Relaxed structures from a DFT study of P2 adsorbed on Si-terminated PtSi(011) (axes b < a < c)

They can include metastable forms and reference structures, such as a clean host or a free molecule. Learned potentials proposed many of the starting structures, and made any amorphous part.

A slab (P2Pt48Si48), relaxed in rev-vdW-DF2 with the first 48 atoms held:
98
Lattice="13.2958 0 0 -5.9615 11.8844 0 0 0 22.5" pbc="T T F"
Si 6.135 1.099 6
Si 12.101 1.52 6
Si 1.321 4.07 6
Si 7.286 4.491 6
Si -3.494 7.041 6
Si 2.472 7.462 6
Si 4.988 10.012 6
Si -2.342 10.433 6
Pt 3.877 0.831 6.859
Pt 8.06 2.352 6.859
Pt -0.938 3.802 6.859
Pt 3.245 5.323 6.859
Pt 7.544 6.773 6.859
Pt -1.569 8.294 6.859
Pt 2.729 9.744 6.859
Pt 6.912 11.265 6.859
Pt 10.164 0.376 7.21
Pt 1.167 1.826 7.21
Pt 5.35 3.347 7.21
Pt 9.648 4.797 7.21
Pt 0.535 6.318 7.21
Pt 4.834 7.768 7.21
Pt -4.279 9.289 7.21
Pt 0.019 10.739 7.21
Si 7.906 0.108 8.069
Si 10.422 2.658 8.069
Si 3.091 3.079 8.069
Si 5.607 5.629 8.069
Si -1.723 6.051 8.069
Si 0.793 8.601 8.069
Si 6.758 9.022 8.069
Si -4.021 11.572 8.069
Si 4.608 0.151 9.099
Si 7.124 2.701 9.099
Si -0.206 3.122 9.099
Si 2.31 5.672 9.099
Si 8.275 6.093 9.099
Si -2.505 8.643 9.099
Si 3.461 9.065 9.099
Si 5.977 11.615 9.099
Pt 0.567 0.984 9.958
Pt 4.866 2.433 9.958
Pt 9.049 3.955 9.958
Pt 0.051 5.405 9.958
Pt 4.234 6.926 9.958
Pt 8.533 8.376 9.958
Pt -0.58 9.897 9.958
Pt 3.719 11.347 9.958
Pt 6.966 0.482 10.253
Pt 11.161 1.971 10.297
Pt 2.148 3.437 10.274
Pt 6.361 4.939 10.273
Pt -2.675 6.418 10.264
Pt 1.541 7.914 10.274
Pt 5.805 9.379 10.252
Pt -3.271 10.89 10.274
Si -1.971 4.279 11.126
Si 4.124 4.625 11.121
Si 6.518 7.244 11.125
Si -0.69 7.573 11.136
Si 1.765 10.203 11.085
Si 7.788 10.556 11.122
Si 2.841 1.289 11.2
Si 8.92 1.672 11.178
Si 5.478 1.736 12.226
Si -1.655 10.135 12.205
Si -0.44 1.234 12.295
Si 8.046 4.213 12.303
Si 0.716 4.626 12.291
Si 3.234 7.191 12.282
Si 9.21 7.603 12.302
Si 4.412 10.555 12.269
Pt 0.334 11.398 12.79
Pt 10.048 5.43 13.033
Pt 5.22 8.385 13.035
Pt 10.501 0.969 13.109
Pt 1.564 2.437 13.062
Pt 5.707 3.998 13.065
Pt 0.9 6.921 13.061
Pt -3.919 9.915 13.054
Pt -1.228 3.394 13.2
Pt 3.012 4.916 13.201
Pt 7.249 6.387 13.211
Pt -1.759 7.904 13.243
Pt 2.424 9.373 13.235
Pt 6.699 10.834 13.21
Pt 7.776 1.955 13.299
Pt 3.609 0.454 13.387
Si 1.27 0.207 14.215
Si 3.818 2.817 14.222
Si 9.808 3.181 14.183
Si -0.996 5.7 14.186
Si 4.96 6.164 14.191
Si 7.489 8.671 14.185
Si 0.178 9.174 14.16
Si 2.721 11.572 14.182
P -0.592 11.31 15.07
P 7.131 0.757 15.46

A slab (P2Pt48Si48), relaxed in rev-vdW-DF2 with the first 48 atoms held:
98
Lattice="13.2958 0 0 -5.9615 11.8844 0 0 0 22.5" pbc="T T F"
Si 6.135 1.099 6
Si 12.101 1.52 6
Si 1.321 4.07 6
Si 7.286 4.491 6
Si -3.494 7.041 6
Si 2.472 7.462 6
Si 4.988 10.012 6
Si -2.342 10.433 6
Pt 3.877 0.831 6.859
Pt 8.06 2.352 6.859
Pt -0.938 3.802 6.859
Pt 3.245 5.323 6.859
Pt 7.544 6.773 6.859
Pt -1.569 8.294 6.859
Pt 2.729 9.744 6.859
Pt 6.912 11.265 6.859
Pt 10.164 0.376 7.21
Pt 1.167 1.826 7.21
Pt 5.35 3.347 7.21
Pt 9.648 4.797 7.21
Pt 0.535 6.318 7.21
Pt 4.834 7.768 7.21
Pt -4.279 9.289 7.21
Pt 0.019 10.739 7.21
Si 7.906 0.108 8.069
Si 10.422 2.658 8.069
Si 3.091 3.079 8.069
Si 5.607 5.629 8.069
Si -1.723 6.051 8.069
Si 0.793 8.601 8.069
Si 6.758 9.022 8.069
Si -4.021 11.572 8.069
Si 4.608 0.151 9.099
Si 7.124 2.701 9.099
Si -0.206 3.122 9.099
Si 2.31 5.672 9.099
Si 8.275 6.093 9.099
Si -2.505 8.643 9.099
Si 3.461 9.065 9.099
Si 5.977 11.615 9.099
Pt 0.567 0.984 9.958
Pt 4.866 2.433 9.958
Pt 9.049 3.955 9.958
Pt 0.051 5.405 9.958
Pt 4.234 6.926 9.958
Pt 8.533 8.376 9.958
Pt -0.58 9.897 9.958
Pt 3.719 11.347 9.958
Pt 1.531 7.902 10.246
Pt 6.96 0.469 10.29
Pt 11.171 1.969 10.274
Pt 2.134 3.449 10.264
Pt 6.362 4.939 10.266
Pt -2.675 6.419 10.26
Pt 5.806 9.386 10.26
Pt -3.273 10.879 10.257
Si 2.833 1.306 11.115
Si 8.938 1.654 11.13
Si -1.97 4.276 11.124
Si 4.132 4.602 11.121
Si 6.521 7.241 11.117
Si -0.702 7.59 11.13
Si 1.74 10.19 11.134
Si 7.792 10.558 11.122
Si -0.461 1.235 12.296
Si 5.522 1.669 12.266
Si 8.062 4.231 12.284
Si 0.7 4.614 12.295
Si 3.255 7.134 12.253
Si 9.206 7.614 12.296
Si -1.617 10.179 12.252
Si 4.389 10.56 12.279
Pt 1.531 2.438 13.042
Pt 10.04 5.445 13.039
Pt 0.899 6.917 13.009
Pt 5.247 8.356 13.014
Pt 0.402 11.358 13.014
Pt 10.486 0.967 13.077
Pt 5.726 3.962 13.053
Pt -3.917 9.918 13.055
Pt 3.566 0.456 13.196
Pt 7.828 1.98 13.222
Pt -1.258 3.396 13.208
Pt 3.014 4.873 13.195
Pt 7.256 6.376 13.204
Pt 6.682 10.831 13.204
Pt -1.771 7.9 13.252
Pt 2.513 9.273 13.258
Si 0.085 9.236 14.124
Si 1.28 0.198 14.17
Si 3.811 2.739 14.174
Si 9.778 3.197 14.187
Si -1.001 5.71 14.167
Si 4.965 6.113 14.16
Si 7.486 8.674 14.177
Si 2.551 11.721 14.161
P 1.647 8.577 15.63
P 3.2 10.078 15.593

A slab (P2Pt48Si48), relaxed in rev-vdW-DF2 with the first 48 atoms held:
98
Lattice="13.2958 0 0 -5.9615 11.8844 0 0 0 22.5" pbc="T T F"
Si 6.135 1.099 6
Si 12.101 1.52 6
Si 1.321 4.07 6
Si 7.286 4.491 6
Si -3.494 7.041 6
Si 2.472 7.462 6
Si 4.988 10.012 6
Si -2.342 10.433 6
Pt 3.877 0.831 6.859
Pt 8.06 2.352 6.859
Pt -0.938 3.802 6.859
Pt 3.245 5.323 6.859
Pt 7.544 6.773 6.859
Pt -1.569 8.294 6.859
Pt 2.729 9.744 6.859
Pt 6.912 11.265 6.859
Pt 10.164 0.376 7.21
Pt 1.167 1.826 7.21
Pt 5.35 3.347 7.21
Pt 9.648 4.797 7.21
Pt 0.535 6.318 7.21
Pt 4.834 7.768 7.21
Pt -4.279 9.289 7.21
Pt 0.019 10.739 7.21
Si 7.906 0.108 8.069
Si 10.422 2.658 8.069
Si 3.091 3.079 8.069
Si 5.607 5.629 8.069
Si -1.723 6.051 8.069
Si 0.793 8.601 8.069
Si 6.758 9.022 8.069
Si -4.021 11.572 8.069
Si 4.608 0.151 9.099
Si 7.124 2.701 9.099
Si -0.206 3.122 9.099
Si 2.31 5.672 9.099
Si 8.275 6.093 9.099
Si -2.505 8.643 9.099
Si 3.461 9.065 9.099
Si 5.977 11.615 9.099
Pt 0.567 0.984 9.958
Pt 4.866 2.433 9.958
Pt 9.049 3.955 9.958
Pt 0.051 5.405 9.958
Pt 4.234 6.926 9.958
Pt 8.533 8.376 9.958
Pt -0.58 9.897 9.958
Pt 3.719 11.347 9.958
Pt -2.685 6.41 10.249
Pt 1.537 7.893 10.248
Pt 6.941 0.453 10.33
Pt 11.168 1.967 10.271
Pt 2.139 3.452 10.269
Pt 6.361 4.944 10.27
Pt 5.811 9.388 10.255
Pt -3.268 10.879 10.253
Si 2.837 1.304 11.106
Si 8.934 1.66 11.124
Si -1.965 4.275 11.12
Si 4.13 4.613 11.125
Si 6.517 7.245 11.119
Si -0.702 7.579 11.102
Si 1.742 10.19 11.105
Si 7.802 10.554 11.121
Si -0.419 1.228 12.29
Si 5.54 1.682 12.27
Si 8.072 4.238 12.284
Si 0.713 4.611 12.285
Si 3.245 7.166 12.286
Si 9.208 7.617 12.287
Si -1.564 10.179 12.281
Si 4.403 10.553 12.279
Pt 1.548 2.443 13.049
Pt 5.74 3.974 13.042
Pt 10.049 5.447 13.033
Pt 5.245 8.364 13.021
Pt 10.546 0.974 13.068
Pt 0.904 6.898 13.069
Pt -3.888 9.913 13.053
Pt 0.415 11.437 13.114
Pt 3.573 0.458 13.179
Pt 7.866 1.994 13.228
Pt -1.24 3.389 13.198
Pt 3.022 4.887 13.207
Pt 7.264 6.387 13.205
Pt -1.77 7.88 13.213
Pt 2.465 9.314 13.218
Pt 6.706 10.822 13.206
Si 0.191 9.046 14.091
Si 2.695 11.72 14.105
Si 1.304 0.187 14.173
Si 3.826 2.744 14.165
Si 9.801 3.2 14.178
Si -1.002 5.678 14.156
Si 4.972 6.122 14.156
Si 7.502 8.676 14.176
P 0.27 10.734 15.539
P 2.495 10.168 15.676
